Relaxed point defects in SnGeHf2Pt2 (I-42d)

Each is one defect in a periodic cell, named by the atoms that it adds and removes. Nearby atoms may have rearranged, and its site needn't be the most stable one. Unless it was free, the lattice is the bulk crystal's, which may come from another functional.

Ge in place of one Pt atom (Ge11Hf20Pt19Sn10, charge -1, atomic moments summing to 0.6 μB), relaxed in r2SCAN+rVV10:
60
Lattice="9.3394 3.1131 -6.2205 -3.1131 9.3394 -6.2205 9.3394 3.1131 6.2205" pbc="T T T"
Sn 6.227 9.268 -9.351
Ge 9.442 12.333 -9.241
Hf 5.934 12.209 -9.082
Pt 4.661 7.719 -7.778
Pt 10.883 13.95 -7.825
Pt 7.785 10.885 -7.739
Ge 12.425 12.438 -6.266
Ge 6.251 6.225 -6.228
Hf 6.222 9.313 -6.195
Sn 9.359 9.291 -6.217
Sn 3.105 9.36 -6.24
Hf 9.33 12.451 -6.246
Sn 15.539 15.546 -6.216
Hf 9.607 6.125 -6.148
Hf -0.075 9.581 -6.139
Pt 4.698 4.673 -4.704
Pt 1.485 7.81 -4.703
Pt 7.734 7.781 -4.668
Pt 4.756 10.915 -4.659
Pt 10.942 10.915 -4.68
Pt 13.903 13.955 -4.719
Ge 10.698 4.202 -4.221
Hf 12.368 6.158 -3.389
Hf 6.215 6.231 -3.153
Sn 3.114 6.253 -3.153
Hf 3.102 3.119 -3.131
Ge 6.153 3.124 -3.148
Hf 0.006 6.223 -3.145
Sn 9.309 6.218 -3.123
Ge 6.247 9.349 -3.117
Ge 12.45 9.333 -3.134
Hf 15.588 9.337 -3.083
Hf 3.133 9.366 -3.144
Hf 9.346 9.355 -3.115
Hf 12.446 12.438 -3.132
Sn 9.341 12.463 -3.103
Pt 4.707 1.638 -1.616
Pt 1.571 4.651 -1.619
Pt 10.899 7.823 -1.612
Pt 4.67 7.861 -1.591
Pt 7.724 4.657 -1.526
Pt 17.157 7.859 -1.536
Pt 7.8 10.87 -1.541
Sn 12.451 6.222 -0.081
Hf 6.207 3.128 0.001
Ge 9.337 3.116 0.044
Ge 3.148 3.166 -0.045
Hf 3.116 6.244 -0.008
Hf 9.347 6.234 -0.017
Hf 15.554 6.231 -0.016
Sn 6.218 6.275 -0.007
Hf 6.238 9.345 -0.03
Hf 12.424 9.341 -0.044
Ge 9.347 9.359 -0.026
Pt 4.661 4.74 1.545
Pt 10.847 4.678 1.523
Pt 7.862 7.778 1.54
Sn 6.224 3.132 3.11
Hf 9.367 3.149 3.108
Ge 9.351 6.23 3.111

Ge in place of one Pt atom (Ge11Hf20Pt19Sn10, charge -3, atomic moments summing to 0.7 μB), relaxed in r2SCAN+rVV10:
60
Lattice="9.3394 3.1131 -6.2205 -3.1131 9.3394 -6.2205 9.3394 3.1131 6.2205" pbc="T T T"
Sn 6.227 9.276 -9.346
Ge 9.477 12.377 -9.237
Hf 5.926 12.218 -9.089
Pt 4.662 7.721 -7.773
Pt 10.93 13.955 -7.769
Pt 7.778 10.89 -7.73
Ge 12.431 12.431 -6.258
Ge 6.266 6.226 -6.228
Hf 6.218 9.317 -6.196
Sn 9.352 9.277 -6.218
Sn 3.091 9.36 -6.243
Hf 9.34 12.446 -6.25
Hf 9.671 6.087 -6.119
Hf -0.088 9.673 -6.073
Pt 4.703 4.678 -4.698
Pt 1.494 7.796 -4.714
Pt 7.718 7.784 -4.667
Pt 4.753 10.912 -4.657
Pt 10.94 10.909 -4.682
Pt 13.901 13.943 -4.717
Ge 10.649 4.182 -4.237
Hf 12.356 6.078 -3.469
Sn 3.116 6.255 -3.158
Hf 3.103 3.119 -3.128
Ge 6.163 3.122 -3.148
Hf 6.225 6.227 -3.144
Sn 9.308 6.225 -3.114
Hf 0.005 6.25 -3.146
Ge 6.241 9.346 -3.12
Hf 9.351 9.339 -3.119
Ge 12.443 9.315 -3.124
Hf 15.583 9.347 -3.088
Hf 3.123 9.362 -3.138
Hf 12.446 12.429 -3.138
Sn 9.337 12.455 -3.092
Pt 4.723 1.637 -1.645
Pt 1.566 4.665 -1.639
Pt 10.895 7.833 -1.588
Pt 4.668 7.856 -1.589
Pt 17.143 7.869 -1.562
Pt 7.793 10.84 -1.572
Pt 7.712 4.651 -1.5
Ge 3.162 3.167 -0.065
Sn 12.46 6.225 -0.09
Hf 6.184 3.117 0.016
Ge 9.333 3.119 0.048
Hf 3.109 6.232 -0.009
Hf 9.346 6.24 -0.022
Hf 15.573 6.244 -0.006
Sn 6.214 6.279 0.003
Hf 12.43 9.337 -0.041
Hf 6.234 9.351 -0.032
Ge 9.345 9.378 -0.034
Sn 6.192 12.426 -0.037
Pt 10.852 4.681 1.519
Pt 7.863 7.788 1.539
Pt 4.655 4.748 1.555
Sn 6.21 3.132 3.114
Hf 9.363 3.147 3.105
Ge 9.349 6.236 3.109

Ge in place of one Pt atom (Ge11Hf20Pt19Sn10, charge -5, atomic moments summing to 0.7 μB), loosely relaxed in r2SCAN+rVV10:
60
Lattice="9.3394 3.1131 -6.2205 -3.1131 9.3394 -6.2205 9.3394 3.1131 6.2205" pbc="T T T"
Sn 6.24 9.302 -9.331
Hf 6.038 12.303 -9.161
Ge 9.474 12.396 -9.243
Pt 4.68 7.725 -7.78
Pt 7.78 10.908 -7.713
Pt 10.989 13.928 -7.702
Ge 6.25 6.221 -6.232
Hf 9.431 6.209 -6.242
Hf 6.215 9.325 -6.2
Sn 9.357 9.311 -6.221
Sn 3.067 9.351 -6.238
Hf 9.363 12.447 -6.234
Ge 12.465 12.414 -6.225
Hf -0.069 9.781 -5.822
Pt 4.739 4.659 -4.69
Pt 1.544 7.74 -4.703
Pt 7.71 7.787 -4.676
Pt 4.744 10.897 -4.667
Pt 10.957 10.903 -4.667
Pt 13.927 13.95 -4.691
Ge 10.352 4.482 -4.506
Hf 12.382 5.813 -3.552
Sn 3.148 6.236 -3.152
Hf 0.008 6.277 -3.154
Hf 3.124 3.115 -3.125
Ge 6.202 3.102 -3.135
Hf 6.24 6.219 -3.129
Hf 3.127 9.337 -3.119
Ge 6.224 9.331 -3.126
Hf 9.371 9.334 -3.121
Ge 12.446 9.274 -3.106
Hf 15.565 9.336 -3.101
Hf 12.454 12.432 -3.124
Sn 9.328 6.315 -3.029
Sn 9.338 12.443 -3.041
Pt 1.552 4.684 -1.666
Pt 4.723 1.635 -1.638
Pt 4.682 7.833 -1.568
Pt 17.125 7.851 -1.588
Pt 7.775 10.774 -1.626
Pt 7.724 4.627 -1.501
Pt 10.894 7.877 -1.511
Ge 3.132 3.194 -0.104
Sn 12.474 6.222 -0.101
Sn 6.229 12.354 -0.116
Hf 6.175 3.1 0.024
Ge 9.337 3.116 0.035
Hf 3.11 6.212 0.003
Hf 9.353 6.234 0.005
Hf 15.601 6.226 -0.001
Sn 6.22 6.251 0.016
Hf 6.242 9.33 -0.018
Hf 12.471 9.337 -0.029
Ge 9.344 9.404 -0.025
Pt 10.865 4.676 1.537
Pt 7.862 7.784 1.548
Pt 4.636 4.732 1.56
Sn 6.176 3.104 3.105
Hf 9.35 3.125 3.081
Ge 9.355 6.239 3.088

One Hf vacancy (Ge24Hf47Pt48Sn24, charge -4), relaxed in r2SCAN+rVV10:
143
Lattice="-9.3394 -9.3394 -6.2205 9.3394 -9.3394 -6.2205 6.2263 -6.2263 12.4411" pbc="T T T"
Sn 0.002 -18.677 -12.258
Pt 1.735 -17.028 -10.993
Sn 0.015 -15.758 -9.34
Hf 3.118 -15.572 -9.34
Pt 1.547 -13.965 -7.787
Pt -4.674 -13.949 -7.777
Pt 1.636 -20.231 -7.703
Hf 3.102 -18.663 -6.243
Hf -0.009 -15.597 -6.236
Sn 3.108 -15.571 -6.222
Hf 6.225 -15.558 -6.212
Hf -3.114 -12.458 -6.232
Ge 0.001 -12.472 -6.224
Hf 3.106 -12.466 -6.24
Ge 6.198 -12.476 -6.247
Hf -6.225 -9.352 -6.209
Hf -0.001 -9.352 -6.214
Sn 3.114 -9.347 -6.224
Hf 6.228 -9.332 -6.209
Pt 7.611 -10.99 -4.77
Pt 4.741 -20.235 -4.653
Pt 1.498 -17.119 -4.652
Pt -1.5 -14.008 -4.66
Pt 4.714 -14.02 -4.664
Pt -4.708 -10.898 -4.668
Pt 1.497 -10.902 -4.668
Pt -1.495 -7.787 -4.673
Pt 4.709 -7.784 -4.67
Hf 3.123 -21.795 -3.09
Sn 3.114 -18.678 -3.114
Hf 6.23 -18.665 -3.123
Ge -0.001 -15.566 -3.116
Hf 3.109 -15.568 -3.098
Ge 6.23 -15.553 -3.109
Sn -3.117 -12.452 -3.107
Hf -0.001 -12.454 -3.121
Sn 3.113 -12.455 -3.109
Hf -6.244 -12.418 -3.117
Hf 6.226 -12.444 -3.115
Sn 9.328 -12.262 -3.116
Ge 6.339 -9.356 -3.115
Ge -6.335 -9.324 -3.115
Hf -3.133 -9.342 -3.101
Ge 0.003 -9.34 -3.111
Hf 3.134 -9.34 -3.1
Hf 6.248 -6.262 -3.123
Sn -3.113 -6.229 -3.119
Hf 0.003 -6.23 -3.125
Sn 3.121 -6.225 -3.112
Pt 4.684 -23.298 -1.551
Pt -1.559 -17.064 -1.553
Pt 4.671 -17.065 -1.55
Pt 7.794 -14.057 -1.56
Pt -1.554 -10.837 -1.552
Pt -4.649 -7.836 -1.552
Pt 1.558 -7.838 -1.555
Pt -1.557 -4.622 -1.572
Pt 1.553 -14.068 -1.548
Pt 4.649 -10.845 -1.546
Pt 7.705 -7.791 -1.487
Ge 9.339 -9.34 -0.122
Hf 6.248 -21.806 -0.002
Hf 3.12 -18.696 0.014
Sn 6.227 -18.689 0
Ge -3.109 -15.562 0.011
Hf -0.004 -15.569 -0.008
Ge 3.114 -15.571 0.001
Hf 6.237 -15.562 -0.018
Ge 9.341 -15.55 -0.001
Sn -6.207 -12.459 0.02
Hf 3.113 -12.454 0.015
Sn 6.228 -12.455 0.002
Hf -3.109 -12.45 0.017
Sn 0 -12.449 0.004
Hf 9.348 -12.422 -0.012
Hf 6.238 -9.353 -0.023
Ge -3.114 -9.334 0.004
Hf 0 -9.331 -0.011
Ge 3.118 -9.333 0.002
Sn 0.005 -6.21 -0.001
Hf 3.106 -6.212 0.017
Sn 6.21 -6.216 0.012
Hf -0.015 -3.097 0
Ge 3.11 -3.108 0.003
Pt 7.841 -17.129 1.549
Pt 4.626 -20.25 1.561
Pt 1.614 -17.132 1.552
Pt -1.609 -14.01 1.563
Pt 4.612 -14.019 1.557
Pt 10.842 -14.01 1.562
Pt 1.615 -10.89 1.558
Pt 7.837 -10.903 1.57
Pt -1.609 -7.769 1.553
Pt 4.601 -7.775 1.564
Pt 1.605 -4.654 1.567
Ge 3.115 -18.702 3.108
Hf 6.225 -18.725 3.116
Ge 9.334 -18.692 3.102
Hf -3.111 -15.562 3.141
Sn 0.003 -15.568 3.116
Hf 3.117 -15.583 3.095
Sn 6.227 -15.586 3.107
Hf 9.335 -15.567 3.092
Sn 12.454 -15.564 3.121
Ge 3.121 -12.451 3.105
Hf 6.226 -12.457 3.118
Ge 9.34 -12.455 3.104
Ge -3.106 -12.449 3.123
Hf 0.004 -12.449 3.123
Sn 0.006 -9.314 3.106
Hf 3.112 -9.331 3.101
Sn 6.226 -9.337 3.103
Hf 9.337 -9.341 3.075
Hf 0.007 -6.179 3.121
Ge 3.113 -6.202 3.114
Hf 6.226 -6.224 3.121
Pt 10.877 -17.188 4.647
Pt 1.579 -13.95 4.645
Pt -1.544 -10.935 4.65
Pt 4.673 -17.195 4.661
Pt 7.777 -13.958 4.663
Pt 4.672 -10.951 4.665
Pt 10.896 -10.955 4.661
Pt 1.562 -7.71 4.666
Pt 4.68 -4.73 4.675
Sn 3.116 -15.571 6.214
Hf 3.115 -12.452 6.206
Ge 6.228 -12.455 6.217
Hf 9.341 -12.458 6.203
Ge 12.458 -12.457 6.224
Ge 0.032 -12.428 6.191
Hf 0.006 -9.333 6.226
Sn 3.122 -9.326 6.218
Hf 6.227 -9.334 6.232
Sn 9.341 -9.343 6.211
Hf 3.116 -6.218 6.216
Pt 1.517 -10.882 7.764
Pt 7.725 -10.896 7.77
Pt 4.734 -7.776 7.782
Hf 3.116 -9.337 9.342
Ge 6.228 -9.336 9.338
Hf 9.332 -9.338 9.347
Pt 7.773 -7.832 10.886

Pt in place of one Sn atom (Ge24Hf48Pt49Sn23, charge -4), relaxed in r2SCAN+rVV10:
144
Lattice="-9.3394 -9.3394 -6.2205 9.3394 -9.3394 -6.2205 6.2263 -6.2263 12.4411" pbc="T T T"
Pt 1.713 -17.033 -10.806
Sn 0.027 -15.561 -9.323
Hf 3.158 -15.511 -9.301
Pt 1.541 -20.165 -7.809
Pt -4.642 -13.983 -7.783
Pt 1.556 -13.922 -7.75
Hf 3.092 -18.668 -6.26
Hf -0.01 -15.565 -6.222
Sn 3.107 -15.562 -6.209
Hf 6.238 -15.541 -6.2
Hf -3.132 -12.453 -6.23
Ge 6.223 -12.45 -6.197
Ge -0.005 -12.444 -6.211
Hf 3.133 -12.439 -6.223
Hf -6.413 -9.352 -6.211
Pt -9.337 -9.339 -6.217
Sn -3.164 -9.336 -6.217
Hf -0.006 -9.34 -6.206
Sn 3.16 -9.342 -6.221
Hf 6.417 -9.327 -6.213
Pt 4.715 -20.213 -4.698
Pt 1.482 -17.118 -4.671
Pt -1.507 -14.007 -4.66
Pt -4.75 -10.894 -4.668
Pt 1.498 -10.887 -4.66
Pt -1.504 -7.785 -4.664
Pt 4.752 -7.793 -4.671
Pt 4.701 -14.03 -4.646
Pt 7.629 -10.98 -4.583
Hf 9.338 -9.336 -3.313
Sn 3.104 -18.669 -3.127
Hf 6.226 -18.697 -3.123
Ge -0.012 -15.562 -3.109
Hf 3.098 -15.575 -3.087
Ge 6.221 -15.584 -3.102
Sn 3.092 -12.455 -3.098
Hf 6.182 -12.494 -3.076
Sn 9.312 -12.462 -3.107
Hf -6.248 -12.427 -3.138
Sn -3.128 -12.442 -3.112
Hf -0.011 -12.447 -3.119
Ge 6.223 -9.37 -3.106
Ge -6.224 -9.306 -3.111
Hf -3.129 -9.336 -3.102
Ge -0.002 -9.331 -3.105
Hf 3.125 -9.337 -3.099
Hf 6.25 -6.26 -3.14
Sn -3.09 -6.208 -3.098
Hf 0 -6.213 -3.117
Sn 3.126 -6.248 -3.121
Pt 4.588 -23.197 -1.639
Pt -1.569 -17.059 -1.556
Pt 4.668 -17.083 -1.553
Pt -1.559 -10.837 -1.554
Pt 7.789 -7.852 -1.578
Pt 1.539 -14.069 -1.546
Pt 7.772 -14.096 -1.532
Pt 4.638 -10.848 -1.523
Pt -4.645 -7.825 -1.534
Pt 1.553 -7.837 -1.55
Pt -1.545 -4.585 -1.545
Ge 9.332 -9.34 -0.053
Hf 6.242 -21.982 -0.01
Hf 3.117 -18.71 0.004
Sn 6.226 -18.738 0.001
Hf -0.017 -15.568 0.004
Ge 3.111 -15.575 -0.001
Hf 6.216 -15.593 -0.001
Ge 9.334 -15.581 0
Hf -3.121 -12.46 0.021
Sn -0.02 -12.455 0.014
Hf 3.094 -12.464 0.028
Sn 6.213 -12.467 0.016
Hf 9.326 -12.44 -0.01
Sn 12.433 -12.438 -0.028
Ge -3.11 -9.329 0.001
Hf -0.005 -9.331 -0.006
Ge 3.101 -9.335 0.011
Hf 6.228 -9.34 -0.025
Sn 0.005 -6.175 0.004
Hf 3.113 -6.212 0.01
Sn 6.237 -6.243 -0.004
Ge 3.115 -3.121 -0.021
Hf -0.009 -2.922 -0.006
Pt 1.634 -17.13 1.533
Pt 10.812 -14.007 1.526
Pt 4.615 -20.261 1.557
Pt 7.834 -17.138 1.558
Pt -1.626 -14.014 1.579
Pt 4.603 -14.019 1.567
Pt 1.602 -10.899 1.564
Pt 7.826 -10.896 1.553
Pt -1.608 -7.779 1.558
Pt 4.607 -7.783 1.558
Pt 1.617 -4.655 1.561
Ge 3.129 -18.695 3.103
Hf 6.215 -18.687 3.123
Ge 9.352 -18.664 3.121
Sn 0.005 -15.589 3.106
Hf 3.1 -15.573 3.108
Sn 6.224 -15.578 3.117
Hf 9.345 -15.576 3.097
Sn 12.446 -15.539 3.102
Hf -0.026 -12.473 3.138
Ge 3.101 -12.458 3.121
Hf 6.221 -12.46 3.128
Ge 9.324 -12.455 3.099
Ge -3.144 -12.448 3.108
Hf 12.408 -12.415 3.071
Sn -0.01 -9.345 3.122
Hf 3.106 -9.34 3.102
Sn 6.216 -9.339 3.112
Hf 9.322 -9.333 3.083
Hf 0.003 -6.222 3.122
Ge 3.107 -6.216 3.109
Hf 6.215 -6.221 3.126
Pt 10.87 -10.937 4.646
Pt 4.659 -17.179 4.675
Pt 10.917 -17.176 4.664
Pt 7.783 -13.963 4.665
Pt 1.541 -13.95 4.663
Pt -1.557 -10.977 4.669
Pt 4.665 -10.955 4.667
Pt 1.56 -7.728 4.665
Pt 4.662 -4.722 4.662
Hf 3.098 -12.452 6.214
Ge 6.223 -12.461 6.218
Hf 9.359 -12.468 6.201
Ge 12.454 -12.453 6.197
Ge 0.01 -12.448 6.243
Hf 0.001 -9.354 6.234
Sn 3.13 -9.322 6.23
Hf 6.225 -9.333 6.247
Sn 9.334 -9.339 6.206
Hf 3.118 -6.223 6.216
Ge 6.22 -6.219 6.267
Pt 1.532 -10.865 7.785
Pt 7.732 -10.925 7.75
Pt 4.74 -7.769 7.798
Hf 9.385 -9.388 9.3
Ge 6.258 -9.339 9.33
Hf 3.148 -9.312 9.363
Hf 6.228 -6.226 9.526
Pt 7.87 -7.936 10.805

Pt in place of one Ge atom (Ge23Hf48Pt49Sn24, charge -4), relaxed in r2SCAN+rVV10:
144
Lattice="-9.3394 -9.3394 -6.2205 9.3394 -9.3394 -6.2205 6.2263 -6.2263 12.4411" pbc="T T T"
Sn -0.004 -18.671 -12.393
Pt 1.619 -17.116 -10.872
Sn -0.02 -15.552 -9.342
Hf 3.098 -15.583 -9.316
Hf 0.004 -18.679 -9.167
Pt 1.691 -20.287 -7.907
Pt 1.56 -13.966 -7.774
Pt -4.704 -13.931 -7.793
Pt 0.003 -18.677 -6.225
Hf 2.94 -18.669 -6.227
Hf -0.007 -15.746 -6.214
Hf 6.218 -15.566 -6.204
Sn 3.127 -15.547 -6.19
Hf -3.107 -12.477 -6.241
Ge 0.004 -12.505 -6.22
Hf 3.114 -12.46 -6.226
Ge 6.236 -12.439 -6.214
Hf -0.015 -9.366 -6.195
Sn 3.104 -9.356 -6.217
Hf -6.235 -9.345 -6.193
Sn -3.114 -9.347 -6.226
Hf 6.226 -9.337 -6.2
Pt 4.717 -20.237 -4.66
Pt -1.49 -14.037 -4.676
Pt 4.762 -13.974 -4.656
Pt -4.702 -10.91 -4.691
Pt 1.497 -10.908 -4.656
Pt 7.725 -10.894 -4.654
Pt -1.514 -7.792 -4.654
Pt 4.695 -7.775 -4.697
Pt 1.609 -16.993 -4.532
Hf -0.001 -18.674 -3.273
Hf 6.174 -6.174 -3.182
Sn 3.129 -18.657 -3.1
Hf 6.221 -18.677 -3.121
Ge 0.024 -15.554 -3.098
Ge 6.248 -15.547 -3.099
Sn -3.092 -12.471 -3.121
Hf -0.001 -12.473 -3.123
Sn 9.364 -12.461 -3.123
Sn 3.13 -12.432 -3.093
Hf 6.251 -12.422 -3.089
Ge -6.215 -9.362 -3.118
Ge -0.005 -9.351 -3.106
Hf -3.138 -9.349 -3.089
Hf 3.13 -9.342 -3.095
Ge 6.217 -9.313 -3.123
Sn -3.129 -6.234 -3.095
Hf -0.011 -6.231 -3.125
Sn 3.088 -6.223 -3.126
Hf 3.171 -15.507 -3.045
Pt 7.656 -7.735 -1.692
Pt 4.668 -23.286 -1.552
Pt -1.563 -17.061 -1.567
Pt -1.563 -10.842 -1.554
Pt 1.55 -7.851 -1.563
Pt -1.562 -4.613 -1.559
Pt 4.703 -17.054 -1.532
Pt 1.562 -14.034 -1.523
Pt 7.794 -14.046 -1.55
Pt 4.694 -10.828 -1.54
Pt -4.689 -7.843 -1.544
Ge 3.104 -21.78 -0.02
Hf 6.226 -21.788 -0.003
Hf 3.104 -18.666 -0.009
Sn 6.24 -18.667 0.004
Hf 9.338 -18.67 0.018
Hf -0.011 -15.563 -0.024
Ge 3.111 -15.563 0.011
Hf 6.246 -15.547 0.001
Ge 9.345 -15.516 0.004
Sn -6.208 -12.462 -0.024
Hf -3.124 -12.453 0.011
Sn 6.222 -12.462 0.031
Sn -0.006 -12.443 0.012
Hf 3.125 -12.433 0.024
Hf 9.355 -12.274 0.013
Ge -3.158 -9.341 0.005
Hf -0.007 -9.341 -0.011
Ge 3.152 -9.338 0.004
Hf 6.407 -9.349 -0.007
Sn -0.007 -6.237 -0.009
Hf 3.122 -6.247 -0.003
Sn 6.213 -6.222 -0.031
Hf -0.007 -3.114 -0.004
Ge 3.105 -3.116 -0.015
Pt 4.609 -20.206 1.527
Pt 1.593 -17.122 1.546
Pt 1.613 -4.703 1.526
Pt 7.852 -17.117 1.565
Pt -1.622 -14.006 1.563
Pt 4.584 -14.031 1.569
Pt 10.84 -13.988 1.554
Pt 1.609 -10.889 1.566
Pt -1.617 -7.784 1.556
Pt 4.627 -7.791 1.551
Pt 7.737 -11.023 1.693
Hf 3.164 -3.176 3.045
Ge 3.101 -18.668 3.095
Hf 6.232 -18.69 3.124
Ge 9.335 -18.679 3.122
Sn -0.013 -15.564 3.112
Hf 3.095 -15.581 3.104
Sn 6.217 -15.585 3.118
Sn 12.443 -15.551 3.112
Hf 9.339 -15.544 3.101
Hf -0.007 -12.45 3.125
Ge 3.094 -12.456 3.123
Ge 9.315 -12.464 3.123
Ge -3.123 -12.444 3.113
Hf 12.44 -12.438 3.106
Sn 6.211 -9.362 3.125
Sn -0.002 -9.331 3.116
Hf 3.116 -9.331 3.101
Hf -0.003 -6.218 3.124
Ge 3.124 -6.245 3.099
Hf 6.247 -6.249 3.09
Hf 6.168 -12.499 3.18
Pt 10.895 -10.953 4.647
Pt 4.664 -17.195 4.665
Pt 10.896 -17.179 4.665
Pt 1.543 -13.956 4.672
Pt 7.762 -13.984 4.697
Pt -1.553 -10.953 4.668
Pt 4.63 -10.955 4.7
Pt 1.555 -7.72 4.67
Pt 4.699 -4.761 4.66
Ge -0.01 -12.453 6.234
Hf 3.089 -12.461 6.229
Ge 6.206 -12.46 6.236
Hf 9.324 -12.444 6.186
Sn 3.098 -9.331 6.236
Hf 6.214 -9.327 6.223
Sn 9.33 -9.34 6.169
Hf 3.11 -6.215 6.212
Ge 6.232 -6.234 6.22
Pt 1.487 -10.898 7.79
Pt 7.706 -10.89 7.765
Pt 4.72 -7.777 7.786
Hf 3.105 -9.338 9.348
Ge 6.216 -9.335 9.332
Hf 9.314 -9.331 9.322
Hf 6.215 -6.218 9.331
Pt 7.767 -7.834 10.888

Pt in place of one Sn atom (Ge24Hf48Pt49Sn23, charge -3, atomic moments summing to 0.7 μB), loosely relaxed in r2SCAN+rVV10:
144
Lattice="-9.3394 -9.3394 -6.2205 9.3394 -9.3394 -6.2205 6.2263 -6.2263 12.4411" pbc="T T T"
Pt 1.688 -17.052 -10.797
Sn 0.014 -15.555 -9.315
Hf 3.143 -15.526 -9.311
Pt 1.544 -20.165 -7.798
Pt -4.645 -13.978 -7.782
Pt 1.56 -13.923 -7.754
Hf 3.098 -18.665 -6.253
Hf -0.005 -15.56 -6.215
Sn 3.114 -15.556 -6.212
Hf 6.241 -15.542 -6.201
Hf -3.129 -12.451 -6.23
Ge -0.003 -12.443 -6.212
Hf 3.134 -12.435 -6.224
Ge 6.234 -12.441 -6.208
Hf -6.407 -9.365 -6.205
Sn -3.16 -9.336 -6.217
Hf -0.004 -9.338 -6.206
Sn 3.159 -9.339 -6.221
Hf 6.409 -9.308 -6.2
Pt 4.719 -20.211 -4.696
Pt 1.489 -17.113 -4.669
Pt -1.505 -14.004 -4.66
Pt 4.715 -14.018 -4.651
Pt -4.752 -10.893 -4.67
Pt 1.501 -10.886 -4.661
Pt -1.504 -7.784 -4.664
Pt 4.754 -7.789 -4.671
Pt 7.66 -10.958 -4.58
Hf 9.336 -9.336 -3.249
Sn 3.108 -18.667 -3.123
Hf 6.228 -18.694 -3.122
Ge -0.007 -15.559 -3.108
Hf 3.107 -15.568 -3.09
Ge 6.225 -15.578 -3.103
Sn 3.1 -12.451 -3.101
Hf 6.2 -12.478 -3.086
Sn 9.326 -12.465 -3.099
Hf -6.243 -12.432 -3.133
Sn -3.126 -12.441 -3.112
Hf -0.007 -12.444 -3.12
Ge 6.225 -9.357 -3.1
Ge -6.222 -9.321 -3.105
Hf -3.126 -9.335 -3.103
Ge 0 -9.33 -3.107
Hf 3.124 -9.335 -3.1
Hf 6.246 -6.252 -3.134
Sn -3.092 -6.208 -3.098
Hf 0.001 -6.213 -3.118
Sn 3.125 -6.244 -3.12
Pt 4.602 -23.204 -1.639
Pt -1.565 -17.06 -1.556
Pt 4.671 -17.077 -1.553
Pt -1.558 -10.834 -1.556
Pt 7.791 -7.85 -1.567
Pt 1.555 -7.837 -1.551
Pt 1.546 -14.065 -1.549
Pt 7.775 -14.089 -1.535
Pt 4.647 -10.844 -1.529
Pt -4.65 -7.824 -1.54
Pt -1.541 -4.582 -1.543
Hf 6.222 -21.96 -0.002
Ge 3.115 -21.786 -0.026
Hf 3.118 -18.703 0.004
Sn 6.227 -18.729 0.002
Hf 9.336 -18.691 0.015
Hf -0.011 -15.567 -0.001
Ge 3.114 -15.571 -0.001
Hf 6.219 -15.586 -0.001
Ge 9.336 -15.578 0.002
Hf -3.119 -12.457 0.018
Sn -0.014 -12.452 0.009
Hf 3.099 -12.46 0.025
Sn 6.217 -12.463 0.014
Hf 9.329 -12.442 -0.002
Sn 12.439 -12.44 -0.023
Ge -3.109 -9.328 -0.001
Hf -0.003 -9.331 -0.007
Ge 3.105 -9.335 0.009
Hf 6.228 -9.339 -0.018
Ge 9.336 -9.338 -0.034
Sn 0.007 -6.181 0.003
Hf 3.115 -6.215 0.011
Sn 6.236 -6.238 0
Ge 3.117 -3.123 -0.023
Hf 0.014 -2.948 0.007
Pt 1.634 -17.128 1.535
Pt 10.817 -14.008 1.531
Pt 4.614 -20.257 1.556
Pt 7.836 -17.135 1.56
Pt -1.62 -14.011 1.569
Pt 4.605 -14.015 1.566
Pt 1.604 -10.899 1.564
Pt 7.829 -10.895 1.556
Pt -1.607 -7.779 1.558
Pt 4.608 -7.783 1.56
Pt 1.62 -4.657 1.561
Ge 3.128 -18.69 3.105
Hf 6.217 -18.682 3.124
Ge 9.353 -18.664 3.123
Sn 0.006 -15.585 3.103
Hf 3.101 -15.569 3.108
Sn 6.225 -15.573 3.117
Hf 9.347 -15.574 3.1
Sn 12.45 -15.545 3.102
Hf -0.024 -12.472 3.135
Ge 3.1 -12.459 3.122
Hf 6.222 -12.458 3.129
Ge 9.328 -12.454 3.102
Ge -3.138 -12.444 3.1
Hf 12.416 -12.417 3.073
Sn -0.011 -9.348 3.123
Hf 3.106 -9.341 3.102
Sn 6.218 -9.34 3.115
Hf 9.327 -9.331 3.085
Hf 0.004 -6.225 3.123
Ge 3.108 -6.219 3.111
Hf 6.218 -6.221 3.126
Hf -3.106 -15.561 3.263
Pt 10.875 -10.937 4.648
Pt 4.661 -17.177 4.675
Pt 10.924 -17.172 4.669
Pt 1.535 -13.954 4.669
Pt 7.785 -13.961 4.666
Pt -1.561 -10.979 4.673
Pt 4.663 -10.957 4.668
Pt 1.557 -7.73 4.666
Pt 4.664 -4.722 4.662
Ge 0.001 -12.455 6.232
Hf 3.099 -12.455 6.214
Ge 6.224 -12.46 6.218
Hf 9.359 -12.464 6.201
Sn 3.123 -9.328 6.228
Hf 6.225 -9.335 6.243
Sn 9.336 -9.338 6.206
Hf 3.117 -6.224 6.214
Ge 6.222 -6.22 6.257
Pt 1.52 -10.876 7.783
Pt 7.732 -10.922 7.751
Pt 4.736 -7.774 7.79
Hf 9.38 -9.382 9.301
Ge 6.253 -9.342 9.323
Hf 3.143 -9.317 9.358
Pt 7.856 -7.928 10.806
Pt 6.226 -6.227 12.371
